Relaxed structures from a DFT study of these cases:
- MoO2Cl2 adsorbed on a full inhibitor layer of benzotriazole (bound by benzotriazole → C6H4N3* + ½ H2; 5.0 per nm²) on bare TiN(100)
- the reaction MoO2Cl2 → MoO2Cl* + Cl* at a full inhibitor layer of benzotriazole (bound by benzotriazole → C6H4N3* + ½ H2; 5.0 per nm²) on bare TiN(100)
- MoO2Cl2 adsorbed on a full inhibitor layer of benzotriazole (bound by benzotriazole → C6H4N3* + ½ H2; 5.0 per nm²), less one molecule per cell, on bare TiN(100)
- the reaction MoO2Cl2 → MoO2Cl2* (between the inhibitors) at a full inhibitor layer of benzotriazole (bound by benzotriazole → C6H4N3* + ½ H2; 5.0 per nm²), less one molecule per cell, on bare TiN(100)
- the reaction [C6H4N3]* + MoO2Cl2 → Cl* + [C6H4N3]MoO2Cl* at a full inhibitor layer of benzotriazole (bound by benzotriazole → C6H4N3* + ½ H2; 5.0 per nm²), less one molecule per cell, on bare TiN(100)

They can include metastable forms and reference structures, such as a clean host or a free molecule. Learned potentials proposed many of the starting structures, and made any amorphous part.

A slab (C54Cl2H36MoN107O2Ti80), relaxed in r2SCAN+rVV10 with the first 80 atoms held:
282
Lattice="13.3585 0 0 0 13.3585 0 0 0 30" pbc="T T F"
N 0 0 6
N 6.679 0 6
Ti 4.676 0.668 6
Ti 11.355 0.668 6
N 2.672 1.336 6
N 9.351 1.336 6
Ti 0.668 2.004 6
Ti 7.347 2.004 6
N 5.343 2.672 6
N 12.023 2.672 6
Ti 3.34 3.34 6
Ti 10.019 3.34 6
N 1.336 4.008 6
N 8.015 4.008 6
Ti 6.011 4.676 6
Ti 12.691 4.676 6
N 4.008 5.343 6
N 10.687 5.343 6
Ti 2.004 6.011 6
Ti 8.683 6.011 6
N 0 6.679 6
N 6.679 6.679 6
Ti 4.676 7.347 6
Ti 11.355 7.347 6
N 2.672 8.015 6
N 9.351 8.015 6
Ti 0.668 8.683 6
Ti 7.347 8.683 6
N 5.343 9.351 6
N 12.023 9.351 6
Ti 3.34 10.019 6
Ti 10.019 10.019 6
N 1.336 10.687 6
N 8.015 10.687 6
Ti 6.011 11.355 6
Ti 12.691 11.355 6
N 4.008 12.023 6
N 10.687 12.023 6
Ti 2.004 12.691 6
Ti 8.683 12.691 6
Ti 0 0 8.112
Ti 6.679 0 8.112
N 4.676 0.668 8.112
N 11.355 0.668 8.112
Ti 2.672 1.336 8.112
Ti 9.351 1.336 8.112
N 0.668 2.004 8.112
N 7.347 2.004 8.112
Ti 5.343 2.672 8.112
Ti 12.023 2.672 8.112
N 3.34 3.34 8.112
N 10.019 3.34 8.112
Ti 1.336 4.008 8.112
Ti 8.015 4.008 8.112
N 6.011 4.676 8.112
N 12.691 4.676 8.112
Ti 4.008 5.343 8.112
Ti 10.687 5.343 8.112
N 2.004 6.011 8.112
N 8.683 6.011 8.112
Ti 0 6.679 8.112
Ti 6.679 6.679 8.112
N 4.676 7.347 8.112
N 11.355 7.347 8.112
Ti 2.672 8.015 8.112
Ti 9.351 8.015 8.112
N 0.668 8.683 8.112
N 7.347 8.683 8.112
Ti 5.343 9.351 8.112
Ti 12.023 9.351 8.112
N 3.34 10.019 8.112
N 10.019 10.019 8.112
Ti 1.336 10.687 8.112
Ti 8.015 10.687 8.112
N 6.011 11.355 8.112
N 12.691 11.355 8.112
Ti 4.008 12.023 8.112
Ti 10.687 12.023 8.112
N 2.004 12.691 8.112
N 8.683 12.691 8.112
N 6.688 0.009 10.247
Ti 4.696 0.665 10.222
Ti 11.337 0.663 10.235
N 2.68 1.33 10.243
Ti 0.668 2.01 10.204
Ti 7.356 2.023 10.23
N 5.342 2.678 10.247
N 12.016 2.661 10.245
Ti 10.013 3.34 10.245
Ti 3.346 3.362 10.24
Ti 6.01 4.695 10.242
Ti 12.696 4.661 10.228
Ti 1.996 6.003 10.25
Ti 8.663 6.005 10.243
Ti 11.357 7.335 10.23
Ti 4.668 7.358 10.24
N 9.343 8.007 10.237
Ti 0.651 8.679 10.247
Ti 7.338 8.68 10.234
Ti 3.338 10.026 10.23
Ti 10.026 10.015 10.221
N 8.018 10.684 10.242
Ti 12.678 11.327 10.246
Ti 6.015 11.362 10.22
Ti 2.012 12.658 10.24
Ti 8.691 12.697 10.223
N 13.356 13.344 10.246
N 9.354 1.343 10.261
N 1.344 4.002 10.269
N 8.013 4.018 10.276
N 10.677 5.335 10.256
N 4.002 5.354 10.267
N 0.002 6.667 10.264
N 6.67 6.693 10.279
N 2.659 8.015 10.258
N 12.019 9.34 10.27
N 5.343 9.361 10.261
N 1.326 10.677 10.263
N 4.014 12.029 10.251
N 10.691 12.02 10.26
Ti 2.682 1.323 12.235
N 0.706 1.931 12.206
N 7.349 2.019 12.203
N 12.71 4.628 12.211
N 6.001 4.707 12.224
N 11.363 7.317 12.213
N 3.342 10.042 12.204
N 10.03 10.003 12.198
N 8.698 12.694 12.201
Ti 0.001 13.333 12.24
Ti 12.032 2.652 12.338
N 4.635 7.419 12.272
Ti 9.328 7.995 12.329
N 0.605 8.647 12.294
N 6.075 11.392 12.253
Ti 6.714 0.003 12.369
N 4.691 0.672 12.382
N 11.354 0.659 12.385
Ti 9.351 1.372 12.418
Ti 5.332 2.656 12.355
N 3.342 3.332 12.401
N 10.016 3.339 12.41
Ti 1.352 3.982 12.403
Ti 7.971 4.044 12.442
Ti 10.68 5.328 12.365
Ti 4.013 5.354 12.394
N 1.993 6.003 12.425
N 8.664 6.012 12.408
Ti 13.35 6.641 12.415
Ti 6.65 6.74 12.447
Ti 2.649 8.013 12.364
N 7.335 8.703 12.405
Ti 11.988 9.323 12.43
Ti 5.326 9.402 12.392
Ti 1.328 10.688 12.395
Ti 8.028 10.677 12.354
N 12.678 11.338 12.419
Ti 10.676 12.034 12.409
Ti 4.009 12.06 12.386
N 2.004 12.689 12.409
N 7.491 0.34 14.348
N 12.882 2.719 14.292
N 5.997 2.991 14.318
N 11.472 5.559 14.334
N 10.004 8.225 14.269
N 2.331 8.789 14.338
N 8.77 10.975 14.322
N 8.622 1.104 14.401
N 0.716 3.341 14.447
N 4.722 5.801 14.373
N 12.698 6.135 14.449
N 1.733 10.012 14.384
N 4.987 10.255 14.381
N 4.413 11.5 14.375
N 9.938 11.673 14.411
N 7.126 3.732 14.466
N 5.839 6.568 14.5
N 11.187 8.833 14.524
N 12.582 1.895 15.257
N 9.461 7.628 15.283
N 5.434 2.64 15.437
N 11.073 4.954 15.412
N 4.129 5.553 15.499
N 2.745 8.372 15.494
N 5.41 9.899 15.548
N 8.361 10.492 15.454
N 7.101 13.273 15.508
C 1.191 2.899 15.649
H 3.638 0.596 15.716
C 8.926 1.204 15.723
C 13.098 5.868 15.725
C 1.784 10.391 15.683
C 10.272 11.639 15.726
C 4.5 11.95 15.651
C 7.26 3.898 15.81
C 5.926 6.849 15.835
H 0.931 12.387 15.821
H 10.548 2.621 15.91
C 11.394 8.606 15.858
H 3.074 3.904 16.011
H 1.747 6.659 15.985
H 12.067 12.825 15.965
H 8.96 5.198 16.131
H 7.543 8.255 16.13
C 0.221 2.009 16.169
C 12.052 5.134 16.332
C 10.291 7.852 16.327
C 4.101 13.141 16.262
C 7.974 0.423 16.416
C 9.889 1.936 16.417
C 2.33 3.219 16.391
C 6.202 3.176 16.417
C 0.905 6.156 16.438
C 2.395 9.327 16.39
H 13.241 9.564 16.435
C 5.133 10.925 16.392
C 9.27 10.883 16.379
C 1.344 11.536 16.35
C 11.332 12.194 16.446
C 4.851 6.176 16.459
C 8.167 4.624 16.587
C 6.776 7.66 16.596
C 12.404 8.967 16.748
C 0.326 1.464 17.454
C 4.35 13.25 17.612
C 2.412 2.684 17.657
C 12.116 4.715 17.665
C 10.161 7.459 17.662
C 1.478 11.54 17.722
C 8.025 0.268 17.805
C 9.93 1.766 17.782
C 6.077 3.094 17.808
C 0.945 5.75 17.753
C 4.646 6.214 17.843
C 2.517 9.341 17.782
C 9.311 10.637 17.754
C 5.38 11.055 17.761
C 11.361 11.932 17.799
H 12.902 0.832 17.853
C 8.013 4.545 17.953
H 9.286 6.914 17.984
C 6.557 7.698 17.954
H 4.035 0.787 18.126
H 11.287 4.186 18.116
C 12.286 8.548 18.056
C 1.428 1.826 18.192
H 8.532 10.06 18.236
H 5.305 2.489 18.26
H 3.253 2.963 18.281
H 3.852 5.637 18.298
H 1.826 5.975 18.34
H 2.988 8.517 18.303
H 5.844 10.252 18.317
H 1.166 12.41 18.283
H 7.307 13.003 18.314
H 10.677 2.297 18.359
C 13.25 5.042 18.368
C 2.037 10.455 18.431
C 10.373 11.162 18.448
C 4.972 12.227 18.356
H 12.174 12.317 18.402
C 9.026 0.933 18.47
C 11.179 7.807 18.516
C 6.996 3.78 18.561
H 8.708 5.071 18.596
C 5.517 6.978 18.582
H 7.209 8.305 18.573
H 13.07 8.812 18.755
H 1.542 1.448 19.201
H 13.346 4.746 19.405
H 5.124 12.373 19.42
H 9.118 0.828 19.545
H 2.11 10.528 19.51
H 10.456 11.005 19.516
H 6.946 3.739 19.643
H 11.136 7.516 19.559
H 5.412 7.029 19.66
O 13.345 13.178 20.435
Cl 11.834 2.656 20.957
O 10.752 12.971 21.347
Mo 12.191 0.478 21.482
Cl 12.949 0.385 23.611

A slab (C54Cl2H36MoN107O2Ti80), relaxed in r2SCAN+rVV10 with the first 80 atoms held:
282
Lattice="13.3585 0 0 0 13.3585 0 0 0 30" pbc="T T F"
N 0 0 6
N 6.679 0 6
Ti 4.676 0.668 6
Ti 11.355 0.668 6
N 2.672 1.336 6
N 9.351 1.336 6
Ti 0.668 2.004 6
Ti 7.347 2.004 6
N 5.343 2.672 6
N 12.023 2.672 6
Ti 3.34 3.34 6
Ti 10.019 3.34 6
N 1.336 4.008 6
N 8.015 4.008 6
Ti 6.011 4.676 6
Ti 12.691 4.676 6
N 4.008 5.343 6
N 10.687 5.343 6
Ti 2.004 6.011 6
Ti 8.683 6.011 6
N 0 6.679 6
N 6.679 6.679 6
Ti 4.676 7.347 6
Ti 11.355 7.347 6
N 2.672 8.015 6
N 9.351 8.015 6
Ti 0.668 8.683 6
Ti 7.347 8.683 6
N 5.343 9.351 6
N 12.023 9.351 6
Ti 3.34 10.019 6
Ti 10.019 10.019 6
N 1.336 10.687 6
N 8.015 10.687 6
Ti 6.011 11.355 6
Ti 12.691 11.355 6
N 4.008 12.023 6
N 10.687 12.023 6
Ti 2.004 12.691 6
Ti 8.683 12.691 6
Ti 0 0 8.112
Ti 6.679 0 8.112
N 4.676 0.668 8.112
N 11.355 0.668 8.112
Ti 2.672 1.336 8.112
Ti 9.351 1.336 8.112
N 0.668 2.004 8.112
N 7.347 2.004 8.112
Ti 5.343 2.672 8.112
Ti 12.023 2.672 8.112
N 3.34 3.34 8.112
N 10.019 3.34 8.112
Ti 1.336 4.008 8.112
Ti 8.015 4.008 8.112
N 6.011 4.676 8.112
N 12.691 4.676 8.112
Ti 4.008 5.343 8.112
Ti 10.687 5.343 8.112
N 2.004 6.011 8.112
N 8.683 6.011 8.112
Ti 0 6.679 8.112
Ti 6.679 6.679 8.112
N 4.676 7.347 8.112
N 11.355 7.347 8.112
Ti 2.672 8.015 8.112
Ti 9.351 8.015 8.112
N 0.668 8.683 8.112
N 7.347 8.683 8.112
Ti 5.343 9.351 8.112
Ti 12.023 9.351 8.112
N 3.34 10.019 8.112
N 10.019 10.019 8.112
Ti 1.336 10.687 8.112
Ti 8.015 10.687 8.112
N 6.011 11.355 8.112
N 12.691 11.355 8.112
Ti 4.008 12.023 8.112
Ti 10.687 12.023 8.112
N 2.004 12.691 8.112
N 8.683 12.691 8.112
N 6.688 0.009 10.247
Ti 4.696 0.665 10.223
Ti 11.337 0.664 10.235
N 2.68 1.33 10.243
Ti 0.668 2.011 10.203
Ti 7.356 2.023 10.23
N 5.342 2.678 10.246
N 12.017 2.661 10.245
Ti 10.013 3.34 10.245
Ti 3.347 3.362 10.241
Ti 6.01 4.695 10.242
Ti 12.697 4.661 10.227
Ti 8.663 6.005 10.243
Ti 11.358 7.335 10.229
Ti 4.668 7.358 10.24
N 9.343 8.007 10.237
Ti 0.652 8.679 10.246
Ti 7.337 8.68 10.236
Ti 3.338 10.026 10.23
Ti 10.026 10.015 10.221
N 8.018 10.684 10.242
Ti 12.679 11.327 10.246
Ti 6.015 11.362 10.22
Ti 2.012 12.658 10.241
Ti 8.691 12.698 10.223
N 13.357 13.344 10.246
N 9.354 1.343 10.261
N 1.345 4.002 10.268
N 8.014 4.018 10.275
N 10.678 5.335 10.256
N 4.002 5.354 10.266
Ti 1.996 6.003 10.25
N 0.002 6.667 10.264
N 6.67 6.693 10.278
N 2.659 8.015 10.258
N 12.019 9.34 10.269
N 5.343 9.361 10.261
N 1.327 10.678 10.263
N 4.014 12.028 10.25
N 10.692 12.02 10.259
Ti 2.683 1.323 12.235
N 0.707 1.932 12.206
N 7.349 2.019 12.204
N 12.711 4.627 12.211
N 6.002 4.706 12.225
N 11.363 7.318 12.212
N 3.342 10.041 12.205
N 10.03 10.003 12.199
N 8.699 12.694 12.203
Ti 0.001 13.333 12.239
Ti 12.035 2.653 12.338
N 4.636 7.418 12.274
Ti 9.328 7.996 12.33
N 0.607 8.648 12.296
N 6.075 11.392 12.254
Ti 6.715 0.003 12.369
N 4.691 0.672 12.382
N 11.356 0.659 12.385
Ti 9.351 1.372 12.417
Ti 5.334 2.656 12.356
N 3.343 3.331 12.401
N 10.016 3.34 12.411
Ti 1.353 3.981 12.403
Ti 7.973 4.043 12.441
Ti 10.68 5.328 12.364
Ti 4.013 5.353 12.394
N 1.994 6.003 12.426
N 8.665 6.012 12.409
Ti 13.352 6.641 12.413
Ti 6.649 6.738 12.447
Ti 2.65 8.014 12.363
N 7.335 8.702 12.408
Ti 11.989 9.322 12.428
Ti 5.326 9.401 12.392
Ti 1.328 10.687 12.394
Ti 8.027 10.678 12.353
N 12.678 11.338 12.419
Ti 10.676 12.033 12.405
Ti 4.01 12.06 12.384
N 2.004 12.689 12.41
N 12.887 2.72 14.294
N 5.999 2.991 14.321
N 11.475 5.565 14.329
N 10.004 8.229 14.273
N 2.332 8.79 14.341
N 8.77 10.977 14.329
N 7.491 0.34 14.352
N 8.621 1.103 14.404
N 4.719 5.795 14.375
N 12.703 6.134 14.445
N 1.737 10.013 14.391
N 4.988 10.257 14.385
N 4.414 11.502 14.375
N 9.94 11.671 14.407
N 0.723 3.334 14.456
N 7.128 3.731 14.467
N 5.834 6.563 14.502
N 11.19 8.83 14.526
N 12.572 1.902 15.258
N 9.456 7.638 15.289
N 5.434 2.645 15.441
N 11.069 4.965 15.408
N 4.124 5.545 15.501
N 2.747 8.368 15.494
N 8.366 10.501 15.467
N 7.101 13.274 15.514
N 5.41 9.905 15.554
C 4.501 11.956 15.649
H 3.643 0.603 15.704
C 8.927 1.206 15.725
C 1.184 2.895 15.665
C 13.099 5.868 15.722
C 1.793 10.389 15.691
C 10.284 11.641 15.718
C 7.263 3.9 15.811
C 5.919 6.846 15.836
H 0.957 12.393 15.837
H 10.545 2.627 15.909
C 11.396 8.605 15.859
H 12.094 12.81 15.932
H 3.072 3.886 16.046
H 1.753 6.645 15.986
H 8.965 5.198 16.129
H 7.535 8.253 16.13
C 0.203 2.014 16.179
C 12.047 5.144 16.329
C 10.288 7.86 16.332
C 4.103 13.15 16.254
C 7.976 0.425 16.419
C 9.89 1.94 16.417
C 2.317 3.209 16.421
C 6.203 3.183 16.42
C 0.906 6.151 16.438
C 2.402 9.322 16.394
H 13.257 9.54 16.429
C 5.133 10.934 16.394
C 9.284 10.893 16.383
C 1.364 11.536 16.362
C 11.358 12.187 16.423
C 4.845 6.171 16.46
C 8.171 4.626 16.587
C 6.768 7.66 16.597
C 12.414 8.955 16.746
C 0.283 1.48 17.47
C 4.352 13.265 17.603
C 2.377 2.684 17.693
C 12.099 4.736 17.665
C 10.159 7.47 17.668
C 1.511 11.54 17.732
C 8.03 0.272 17.809
C 9.935 1.77 17.782
C 6.076 3.107 17.812
C 0.936 5.752 17.756
C 4.638 6.212 17.844
C 2.532 9.333 17.784
C 9.338 10.651 17.758
C 5.379 11.069 17.763
C 11.403 11.924 17.774
H 12.841 0.868 17.862
C 8.018 4.55 17.953
H 9.281 6.931 17.993
C 6.547 7.7 17.954
H 4.038 0.806 18.113
H 11.26 4.224 18.114
C 12.297 8.536 18.055
C 1.376 1.842 18.223
H 5.296 2.513 18.265
H 3.209 2.964 18.329
H 3.845 5.636 18.301
H 1.816 5.972 18.347
H 3.002 8.506 18.302
H 8.562 10.079 18.251
H 5.842 10.268 18.323
H 1.219 12.422 18.287
H 7.31 13.009 18.321
H 10.681 2.305 18.357
C 13.232 5.059 18.372
C 2.066 10.451 18.438
C 10.414 11.167 18.437
C 4.973 12.244 18.352
H 12.23 12.3 18.361
C 9.033 0.936 18.472
C 11.183 7.807 18.518
C 6.998 3.791 18.563
H 8.715 5.076 18.595
C 5.507 6.98 18.582
H 7.197 8.31 18.573
H 13.088 8.788 18.75
H 1.468 1.492 19.245
H 13.322 4.776 19.414
H 5.125 12.395 19.415
H 9.126 0.839 19.547
H 2.154 10.521 19.515
H 10.514 10.998 19.503
H 6.947 3.755 19.645
H 11.142 7.512 19.56
H 5.4 7.033 19.66
Cl 12.116 0.458 20.781
Cl 10.586 3.81 20.938
O 0.394 3.201 21.393
Mo 12.257 2.507 21.748
O 12.104 2.357 23.415

A slab (C54Cl2H36MoN107O2Ti80), relaxed in r2SCAN+rVV10 with the first 80 atoms held:
282
Lattice="13.3585 0 0 0 13.3585 0 0 0 30" pbc="T T F"
N 0 0 6
N 6.679 0 6
Ti 4.676 0.668 6
Ti 11.355 0.668 6
N 2.672 1.336 6
N 9.351 1.336 6
Ti 0.668 2.004 6
Ti 7.347 2.004 6
N 5.343 2.672 6
N 12.023 2.672 6
Ti 3.34 3.34 6
Ti 10.019 3.34 6
N 1.336 4.008 6
N 8.015 4.008 6
Ti 6.011 4.676 6
Ti 12.691 4.676 6
N 4.008 5.343 6
N 10.687 5.343 6
Ti 2.004 6.011 6
Ti 8.683 6.011 6
N 0 6.679 6
N 6.679 6.679 6
Ti 4.676 7.347 6
Ti 11.355 7.347 6
N 2.672 8.015 6
N 9.351 8.015 6
Ti 0.668 8.683 6
Ti 7.347 8.683 6
N 5.343 9.351 6
N 12.023 9.351 6
Ti 3.34 10.019 6
Ti 10.019 10.019 6
N 1.336 10.687 6
N 8.015 10.687 6
Ti 6.011 11.355 6
Ti 12.691 11.355 6
N 4.008 12.023 6
N 10.687 12.023 6
Ti 2.004 12.691 6
Ti 8.683 12.691 6
Ti 0 0 8.112
Ti 6.679 0 8.112
N 4.676 0.668 8.112
N 11.355 0.668 8.112
Ti 2.672 1.336 8.112
Ti 9.351 1.336 8.112
N 0.668 2.004 8.112
N 7.347 2.004 8.112
Ti 5.343 2.672 8.112
Ti 12.023 2.672 8.112
N 3.34 3.34 8.112
N 10.019 3.34 8.112
Ti 1.336 4.008 8.112
Ti 8.015 4.008 8.112
N 6.011 4.676 8.112
N 12.691 4.676 8.112
Ti 4.008 5.343 8.112
Ti 10.687 5.343 8.112
N 2.004 6.011 8.112
N 8.683 6.011 8.112
Ti 0 6.679 8.112
Ti 6.679 6.679 8.112
N 4.676 7.347 8.112
N 11.355 7.347 8.112
Ti 2.672 8.015 8.112
Ti 9.351 8.015 8.112
N 0.668 8.683 8.112
N 7.347 8.683 8.112
Ti 5.343 9.351 8.112
Ti 12.023 9.351 8.112
N 3.34 10.019 8.112
N 10.019 10.019 8.112
Ti 1.336 10.687 8.112
Ti 8.015 10.687 8.112
N 6.011 11.355 8.112
N 12.691 11.355 8.112
Ti 4.008 12.023 8.112
Ti 10.687 12.023 8.112
N 2.004 12.691 8.112
N 8.683 12.691 8.112
N 6.689 0.008 10.24
Ti 4.695 0.663 10.219
N 2.676 1.329 10.242
Ti 0.649 1.989 10.217
Ti 7.355 2.025 10.231
N 5.343 2.677 10.245
Ti 3.348 3.36 10.239
Ti 6.011 4.693 10.24
Ti 12.697 4.663 10.227
Ti 1.997 6.004 10.239
Ti 8.661 6.006 10.241
Ti 11.356 7.335 10.226
Ti 4.671 7.356 10.233
N 2.659 8.015 10.244
N 9.342 8.01 10.229
Ti 0.646 8.681 10.25
Ti 7.334 8.682 10.233
Ti 3.336 10.025 10.226
Ti 10.03 10.02 10.223
N 8.02 10.686 10.238
Ti 6.022 11.358 10.212
N 4.01 12.028 10.239
Ti 1.989 12.659 10.227
Ti 8.698 12.704 10.227
Ti 11.358 0.66 10.254
N 9.361 1.345 10.272
N 12.015 2.664 10.26
Ti 10.016 3.337 10.258
N 1.344 3.997 10.258
N 8.015 4.018 10.276
N 10.676 5.336 10.252
N 4.004 5.351 10.261
N 0.002 6.668 10.261
N 6.67 6.693 10.278
N 12.02 9.346 10.275
N 5.341 9.361 10.263
N 1.324 10.675 10.284
Ti 12.686 11.349 10.261
N 10.694 12.024 10.272
N 13.354 13.343 10.271
Ti 2.681 1.322 12.233
N 0.693 1.959 12.211
N 7.35 2.019 12.203
N 6.002 4.706 12.221
N 12.709 4.65 12.205
N 11.36 7.329 12.211
N 3.335 10.036 12.205
N 10.029 10.008 12.201
N 6.069 11.386 12.248
N 8.699 12.697 12.203
N 4.633 7.412 12.263
Ti 2.657 7.998 12.338
Ti 9.315 7.991 12.316
N 0.605 8.651 12.3
Ti 8.031 10.671 12.348
N 2.036 12.666 12.316
N 4.689 0.669 12.378
N 11.347 0.665 12.401
Ti 9.337 1.378 12.437
Ti 5.339 2.648 12.354
Ti 12.048 2.681 12.375
N 3.351 3.327 12.403
N 10.011 3.344 12.428
Ti 1.384 3.968 12.374
Ti 7.969 4.059 12.441
Ti 4.019 5.345 12.389
Ti 10.67 5.341 12.355
N 1.999 5.998 12.408
N 8.658 6.016 12.408
Ti 13.356 6.62 12.406
Ti 6.637 6.752 12.447
N 7.327 8.705 12.406
Ti 11.977 9.307 12.434
Ti 5.323 9.414 12.398
Ti 1.344 10.662 12.436
N 12.679 11.328 12.397
Ti 10.672 12.036 12.431
Ti 4.005 12.065 12.361
Ti 0.017 13.343 12.448
Ti 6.706 13.346 12.353
N 7.437 0.292 14.331
N 6.027 2.975 14.325
N 11.416 5.638 14.329
N 9.929 8.22 14.264
N 2.383 8.677 14.286
N 8.751 10.969 14.308
N 4.351 11.543 14.335
N 8.546 1.083 14.424
N 12.864 3.015 14.369
N 0.837 3.341 14.424
N 4.729 5.767 14.377
N 12.691 6.099 14.448
N 4.939 10.307 14.411
N 9.906 11.682 14.449
N 7.11 3.778 14.478
N 5.791 6.607 14.506
N 11.112 8.825 14.524
N 1.808 9.883 14.524
Cl 0.409 0.074 14.714
N 9.303 7.76 15.303
N 2.83 8.069 15.338
N 5.479 2.595 15.443
N 8.245 10.552 15.425
H 3.415 0.644 15.522
N 12.36 2.749 15.53
N 10.868 5.301 15.453
N 4.181 5.434 15.504
N 6.977 13.259 15.478
N 5.262 9.987 15.619
C 4.316 12.023 15.599
C 1.19 3.189 15.712
C 8.752 1.244 15.758
H 3.36 3.364 15.824
C 7.211 3.975 15.823
C 12.973 6.008 15.777
C 5.869 6.874 15.844
C 10.12 11.739 15.793
C 11.23 8.744 15.879
C 1.908 10.038 15.88
H 10.308 2.726 15.99
H 1.727 6.418 16.036
H 8.754 5.457 16.147
H 7.322 8.449 16.138
C 3.848 13.222 16.135
H 11.869 12.977 16.16
C 7.776 0.464 16.418
C 0.007 2.87 16.425
C 2.438 3.243 16.369
C 6.201 3.187 16.425
C 11.796 5.544 16.411
C 10.079 8.077 16.364
C 2.53 8.872 16.381
H 13.07 9.726 16.432
C 4.899 11.028 16.415
C 9.066 11.01 16.399
H 1.036 11.945 16.45
C 9.622 2.057 16.482
C 4.871 6.089 16.468
C 0.785 6.196 16.517
C 8.021 4.808 16.603
C 6.631 7.768 16.605
C 11.08 12.376 16.587
C 12.202 9.189 16.772
C 1.503 11.033 16.779
C 3.981 0.016 17.497
C 2.43 3.163 17.729
C 9.874 7.844 17.727
C 2.717 8.64 17.745
C 7.724 0.384 17.813
C 13.323 2.891 17.817
C 6.059 3.109 17.815
C 11.711 5.395 17.795
C 8.962 10.86 17.783
C 5.018 11.197 17.796
C 9.548 1.979 17.854
C 0.684 6.055 17.885
C 4.699 6.073 17.856
H 3.624 0.926 17.96
C 7.833 4.753 17.965
C 6.419 7.771 17.966
C 10.957 12.221 17.95
O 0.536 0.042 18.108
H 8.978 7.345 18.066
H 3.198 7.739 18.082
C 11.996 8.951 18.113
C 1.698 10.789 18.121
H 8.14 10.304 18.214
H 5.351 2.423 18.262
H 12.384 2.867 18.349
H 3.361 3.224 18.277
H 10.789 5.066 18.259
H 3.957 5.43 18.312
C 4.547 12.381 18.322
H 6.986 13.119 18.299
H 5.434 10.414 18.416
C 8.634 1.135 18.516
H 10.192 2.61 18.458
C 1.213 3.014 18.483
C 12.841 5.692 18.523
H 1.567 6.209 18.493
C 9.927 11.466 18.546
C 6.889 3.897 18.571
H 8.432 5.387 18.608
C 5.491 6.918 18.596
C 10.846 8.288 18.589
H 6.988 8.456 18.584
C 2.285 9.607 18.61
H 11.677 12.708 18.593
H 12.739 9.3 18.82
H 1.394 11.54 18.832
Mo 0.834 1.06 19.419
H 4.585 12.557 19.391
H 1.201 3.415 19.508
H 8.635 1.106 19.599
H 12.82 5.611 19.605
H 9.892 11.39 19.627
H 6.82 3.872 19.652
H 5.391 6.948 19.676
H 10.732 8.133 19.656
H 2.408 9.48 19.679
O 2.199 0.647 20.352
Cl 12.357 1.416 20.765
